Crystal record: ScMg3AlO6 (R3m)

ScMg3AlO6 was built from ScZn3AlO6 (R3m; itself a constructed crystal) by replacing Zn by Mg.

Method
Structure relaxed by PBEsol in the program Quantum ESPRESSO. Also run on that structure: r2SCAN (VASP). Relaxed separately: the machine-learned potential MACE-MPA-0.

Computing times, on virtual CPUs of a shared AMD EPYC server
Method | k-points | One run
PBEsol (Quantum ESPRESSO) | 11×11×11 | 4.6 min on 8 CPUs
r2SCAN (VASP) | 11×11×11 | not given
MACE-MPA-0 | n/a | under 1 s on 1 CPU
One run is the wall time to compute the 11-atom cell from scratch, at fixed geometry with those k-points, plus any analysis of its bands, orbitals and charges, which differs between methods.

Structure
{"space_group": "R3m (No. 160, hexagonal axes)", "abc_angstrom": [3.25, 3.25, 40.307], "angles": [90, 90, 120], "sites": [["O", "3a", 0, 0, 0.9374], ["O", "3a", 0, 0, 0.8285], ["O", "3a", 0, 0, 0.6503], ["O", "3a", 0, 0, 0.558], ["O", "3a", 0, 0, 0.4309], ["O", "3a", 0, 0, 0.0468], ["Al", "3a", 0, 0, 0.6043], ["Sc", "3a", 0, 0, 0.739], ["Mg", "3a", 0, 0, 0.9981], ["Mg", "3a", 0, 0, 0.8774], ["Mg", "3a", 0, 0, 0.4797]]}

Sc has 6 O at 2.13 to 2.14 Å; Al has 5 O at 1.86 to 1.88 Å.

Properties
Property | Method and value
Band gap (eV) | PBEsol gives 3.67, r2SCAN gives 4.42
Formation energy (eV/atom) | PBEsol gives −2.998, MACE-MPA-0 gives −3.062
Volume per atom (Å³) | PBEsol gives 11.17, MACE-MPA-0 gives 11.60
Bulk modulus (GPa) | MACE-MPA-0 gives 145

In PBEsol the gap is direct; the valence edge is mainly O p.

Stability
At 0 K, MACE-MPA-0 finds no imaginary vibration in a supercell of 44 atoms.